Relaxed surfaces of KPdAsZr2Ir3Al2NiSb (R3m)

Miller indices refer to the conventional cell with roughly a = 4.3 Å, c = 41.9 Å. A slab's termination, or an adsorbate's site, needn't be the most stable one. Unless it was free, the lattice is the bulk crystal's, which may come from another functional.

A (0001) slab (4 Al, 2 As, 6 Ir, 2 K, 2 Ni, 2 Pd, 2 Sb and 4 Zr atoms), relaxed in r2SCAN with the first 12 atoms held:
24
Lattice="4.3327 0 0 0 7.5044 0 0 0 29.5191" pbc="T T F"
Ir 0 2.501 12.993
Ir 2.166 6.254 12.993
Al 2.166 1.251 13.683
Al 0 5.003 13.683
Ir 0 0 14.622
Ir 2.166 3.752 14.622
Al 0 2.501 15.526
Al 2.166 6.254 15.526
Ir 2.166 1.251 16.249
Ir 0 5.003 16.249
Zr 0 0 17.394
Zr 2.166 3.752 17.394
K 0 0.029 8.047
Pd 2.166 1.243 10.133
Pd 0 5.015 10.107
As 0 2.516 10.381
As 2.166 6.242 10.377
Zr 2.166 3.758 11.73
Zr 0 7.503 11.759
Ni 0 2.499 18.106
Ni 2.166 6.251 18.149
Sb 2.166 1.215 19.195
Sb 0 5.037 19.196
K 0 2.491 21.472

A (0001) slab (2 Al, 1 As, 3 Ir, 1 K, 1 Ni, 1 Pd, 1 Sb and 2 Zr atoms), relaxed in r2SCAN with the first 5 atoms held:
12
Lattice="4.3327 0 0 -2.1663 3.7522 0 0 0 26.9586" pbc="T T F"
Zr 0 0 11.751
Ir 0 2.501 12.993
Al 2.166 1.251 13.683
Ir 0 0 14.622
Al 0 2.501 15.526
K 0 0 7.902
Pd 2.166 1.251 10.094
As 0 2.501 10.381
Ir 2.166 1.251 16.266
Zr 0 0 17.402
Ni 0 2.501 18.146
Sb 2.166 1.251 19.155
